Relaxed point defects in CdGa4P4S (R3m)

Each is one defect in a periodic cell, named by the atoms that it adds and removes. Nearby atoms may have rearranged, and its site needn't be the most stable one. Unless it was free, the lattice is the bulk crystal's, which may come from another functional.

Os in place of one Cd atom (Cd6Ga28OsP28S7, charge -1, atomic moments summing to 2.2 μB), relaxed in HSE06:
70
Lattice="-7.77 -6.729 0 1.9425 -10.0935 0 0 -2.243 16.1515" pbc="T T T"
Cd -3.937 -13.489 0.01
Cd -1.895 -10.115 0.006
Cd -5.835 -10.038 0.009
Cd 0.007 -6.761 0.002
Cd -3.921 -6.723 -0.001
Cd -1.929 -3.341 0.005
P -5.838 -16.818 2.216
P -3.899 -13.456 2.51
P -5.836 -10.086 2.51
P -1.948 -10.094 2.507
P -3.9 -6.727 2.503
P -0.007 -6.732 2.505
P -1.948 -3.357 2.508
Ga -5.829 -14.661 3.202
Ga 0.067 -11.176 3.201
Ga -5.898 -7.81 3.202
Ga -3.887 -11.216 3.26
Ga -1.948 -7.852 3.256
Ga -3.883 -4.485 3.256
Ga 0 -4.492 3.255
P -5.835 -14.59 5.611
P -3.893 -11.212 5.643
P 0.009 -11.204 5.611
P -5.845 -7.84 5.611
P -1.949 -7.849 5.645
P -3.894 -4.483 5.644
P -0.006 -4.48 5.643
Ga -3.892 -15.705 6.402
Ga -5.828 -12.351 6.393
Ga -1.926 -12.329 6.389
Ga -3.897 -8.967 6.395
Ga 0.008 -8.976 6.404
Ga -1.941 -5.607 6.408
Ga 0.003 -2.235 6.405
P -3.89 -15.7 8.784
P -5.83 -12.336 8.779
P -1.938 -12.334 8.775
P -3.89 -8.971 8.781
P 0 -8.971 8.787
P -1.948 -5.606 8.79
P -0.005 -2.242 8.788
Ga -5.822 -16.828 9.569
Ga -3.876 -13.458 9.55
Ga -5.825 -10.096 9.564
Ga -1.935 -10.098 9.557
Ga -3.885 -6.735 9.563
Ga 0.005 -6.729 9.56
Ga -1.937 -3.366 9.571
P -5.827 -16.832 11.944
P -3.884 -13.459 11.925
P -5.833 -10.09 11.941
P -1.939 -10.097 11.934
P -3.888 -6.734 11.939
P 0.002 -6.725 11.934
P -1.936 -3.36 11.947
Ga -5.82 -14.59 12.681
Ga -1.93 -14.584 12.681
Ga -3.881 -11.216 12.677
Ga 0.009 -11.219 12.736
Ga -5.821 -7.856 12.733
Ga -1.932 -7.856 12.682
Ga 0.009 -4.491 12.73
S -1.968 -14.606 14.972
S -5.844 -14.546 14.972
S 0.08 -11.261 15.031
S -3.857 -11.22 14.968
S -5.909 -7.889 15.027
S -1.945 -7.85 14.973
S -0.006 -4.406 15.026
Os 0.003 -2.257 16.021

Os in place of one Cd atom (Cd6Ga28OsP28S7, charge -2, atomic moments summing to 1.5 μB), relaxed in HSE06:
70
Lattice="-7.77 -6.729 0 1.9425 -10.0935 0 0 -2.243 16.1515" pbc="T T T"
Cd -1.842 -10.128 0.013
Cd -1.761 -2.445 0.294
P 1.82 -10.167 2.245
P -3.946 -13.505 2.493
P -5.87 -10.12 2.499
P -1.984 -10.13 2.526
P -3.945 -6.758 2.466
P -0.046 -6.76 2.466
P -2 -3.402 2.592
Ga -5.884 -14.711 3.176
Ga -3.926 -11.256 3.245
Ga -1.987 -7.873 3.233
Ga -5.948 -7.836 3.174
Ga -0.036 -4.531 3.249
Ga 0.002 -11.23 3.305
Ga -3.938 -4.533 3.258
P -5.86 -14.619 5.601
P -3.916 -11.24 5.638
P -5.865 -7.863 5.602
P -1.965 -7.86 5.628
P -0.014 -4.507 5.645
P -0.028 -11.226 5.685
P -3.926 -4.51 5.653
Ga -3.918 -15.732 6.41
Ga -5.842 -12.384 6.398
Ga -1.964 -12.36 6.417
Ga -3.907 -8.983 6.373
Ga -0.016 -8.988 6.416
Ga -1.959 -5.622 6.408
Ga -0.01 -2.261 6.411
P -3.896 -15.714 8.791
P -5.834 -12.356 8.779
P -1.955 -12.345 8.797
P -3.877 -8.976 8.755
P -0.006 -8.986 8.789
P -1.956 -5.615 8.791
P -0.006 -2.259 8.789
Ga -5.803 -10.101 9.529
Ga -5.824 -16.841 9.577
Ga -3.886 -13.474 9.577
Ga -1.938 -10.1 9.583
Ga -0.002 -6.75 9.56
Ga -3.887 -6.749 9.579
Ga -1.946 -3.375 9.583
P -5.818 -16.837 11.942
P -3.871 -13.468 11.946
P -5.792 -10.08 11.88
P 0.004 -6.754 11.914
P -3.879 -6.749 11.95
P -1.926 -10.084 11.957
P -1.931 -3.361 11.952
Ga 0.058 -4.498 12.613
Ga -5.813 -14.594 12.694
Ga -1.916 -14.602 12.714
Ga -3.865 -11.215 12.688
Ga 0.023 -11.215 12.766
Ga -5.823 -7.868 12.756
Ga -1.929 -7.846 12.768
S 0.175 -4.492 14.844
S -1.982 -14.657 14.992
S -5.829 -14.576 14.98
S 0.119 -11.254 15.047
S -3.785 -11.169 14.974
S -6.03 -8.024 15.033
S -1.95 -7.587 15.018
Cd -3.941 -15.847 16.127
Cd -5.745 -12.289 16.146
Cd -0.108 -8.937 16.088
Cd -3.86 -8.849 16.089
Os -0.102 -2.449 16.109

Os in place of one Cd atom (Cd6Ga28OsP28S7, charge -3, atomic moments summing to 0.7 μB), relaxed in HSE06:
70
Lattice="-7.77 -6.729 0 1.9425 -10.0935 0 0 -2.243 16.1515" pbc="T T T"
Cd -5.899 -9.698 0.046
Cd -1.826 -2.54 0.323
P 1.859 -10.165 2.151
P -3.946 -13.507 2.479
P -5.867 -10.12 2.526
P -1.971 -10.13 2.505
P -3.942 -6.767 2.473
P -0.028 -6.764 2.457
P -2.012 -3.432 2.647
Ga -5.87 -14.748 3.161
Ga -3.914 -11.258 3.225
Ga 0.045 -11.218 3.247
Ga -1.971 -7.875 3.214
Ga -5.959 -7.829 3.179
Ga -3.955 -4.546 3.272
Ga -0.029 -4.542 3.255
P -5.853 -14.62 5.603
P -3.909 -11.242 5.625
P -0.015 -11.231 5.648
P -5.86 -7.861 5.612
P -1.954 -7.862 5.619
P -3.938 -4.518 5.667
P -0.01 -4.513 5.658
Ga -3.925 -15.736 6.433
Ga -5.832 -12.387 6.4
Ga -1.956 -12.354 6.4
Ga -3.897 -8.984 6.365
Ga -0.005 -9.003 6.402
Ga -1.963 -5.626 6.408
Ga -0.007 -2.26 6.413
P -3.858 -8.977 8.748
P -3.897 -15.718 8.813
P -5.83 -12.352 8.779
P -1.961 -12.339 8.781
P 0.001 -9.007 8.775
P -1.957 -5.618 8.791
P -0.001 -2.254 8.795
Ga -5.786 -10.091 9.528
Ga 0.001 -6.772 9.53
Ga -5.822 -16.842 9.615
Ga -3.885 -13.47 9.586
Ga -1.927 -10.106 9.604
Ga -3.885 -6.757 9.593
Ga -1.957 -3.365 9.569
P -5.77 -10.064 11.874
P 0.008 -6.789 11.865
P -1.939 -3.356 11.923
P -5.813 -16.837 11.984
P -3.869 -13.47 11.951
P -1.909 -10.095 11.983
P -3.889 -6.762 11.962
Ga 0.065 -4.513 12.479
Ga -5.815 -14.583 12.741
Ga -1.91 -14.612 12.713
Ga -3.86 -11.218 12.707
Ga 0.042 -11.236 12.83
Ga -5.828 -7.877 12.84
Ga -1.925 -7.842 12.767
S -0.005 -4.607 14.669
S -2.032 -14.68 14.98
S -5.851 -14.403 15.016
S -3.766 -11.172 14.989
S -1.957 -7.618 15.022
S 0.254 -11.282 15.107
S -6.108 -8.049 15.113
Cd -4.038 -15.821 16.096
Cd -1.767 -12.385 16.135
Cd -0.058 -8.938 16.062
Cd -3.898 -8.832 16.09
Os -0.076 -2.728 16.054

Os in place of one Cd atom (Cd6Ga28OsP28S7, charge -4), relaxed in HSE06:
70
Lattice="-7.77 -6.729 0 1.9425 -10.0935 0 0 -2.243 16.1515" pbc="T T T"
Cd -4.402 -14.037 0.172
Cd 0.514 -7.265 0.183
P -5.863 -16.666 2.088
P -5.848 -10.008 2.474
P -1.956 -10.046 2.474
P -3.909 -6.669 2.465
P -1.954 -3.28 2.468
P -3.888 -13.392 2.574
P -0.022 -6.658 2.583
Ga -5.977 -7.703 3.14
Ga -3.895 -11.146 3.233
Ga 0.12 -11.075 3.151
Ga -1.965 -7.798 3.228
Ga -3.872 -4.428 3.243
Ga -0.01 -4.41 3.224
Ga -5.829 -14.615 3.267
P -3.893 -11.168 5.639
P 0.008 -11.167 5.614
P -5.84 -7.801 5.613
P -1.952 -7.834 5.635
P -3.879 -4.457 5.649
P 0.009 -4.423 5.635
P -5.829 -14.566 5.671
Ga -3.877 -15.684 6.433
Ga -5.822 -12.317 6.398
Ga -1.92 -12.294 6.39
Ga 0.006 -8.953 6.434
Ga -3.907 -8.927 6.406
Ga -1.916 -5.582 6.379
Ga 0.005 -2.184 6.425
P -1.929 -5.589 8.749
P -3.874 -15.685 8.815
P -5.826 -12.325 8.775
P -1.943 -12.308 8.774
P -3.901 -8.948 8.777
P -0.001 -8.944 8.821
P -0.009 -2.214 8.803
Ga -5.818 -16.805 9.634
Ga -3.866 -13.437 9.581
Ga -5.832 -10.094 9.575
Ga -1.956 -10.066 9.573
Ga -3.844 -6.713 9.577
Ga 0.003 -6.69 9.605
Ga -1.945 -3.367 9.575
P -3.865 -13.441 11.935
P -5.856 -10.079 11.92
P -1.986 -10.059 11.915
P -3.813 -6.71 11.921
P -1.954 -3.369 11.931
P -5.824 -16.807 11.996
P 0.01 -6.661 11.963
Ga -5.82 -14.538 12.719
Ga -3.908 -11.19 12.698
Ga -0.038 -11.219 12.693
Ga -5.764 -7.836 12.706
Ga -1.887 -7.839 12.739
Ga -1.93 -14.59 12.756
Ga -0.005 -4.407 12.86
S -0.141 -11.502 14.899
S -5.753 -8.227 14.894
S -2.178 -14.899 15.01
S -5.825 -14.429 14.952
S -3.854 -11.252 14.978
S -1.626 -7.923 15.001
S -0.11 -4.101 15.15
Os -5.86 -18.663 16.021
Cd -2.012 -12.646 16.125
Cd -5.969 -12.163 16.093
Cd -3.664 -8.937 16.095
Cd -1.931 -5.618 16.071
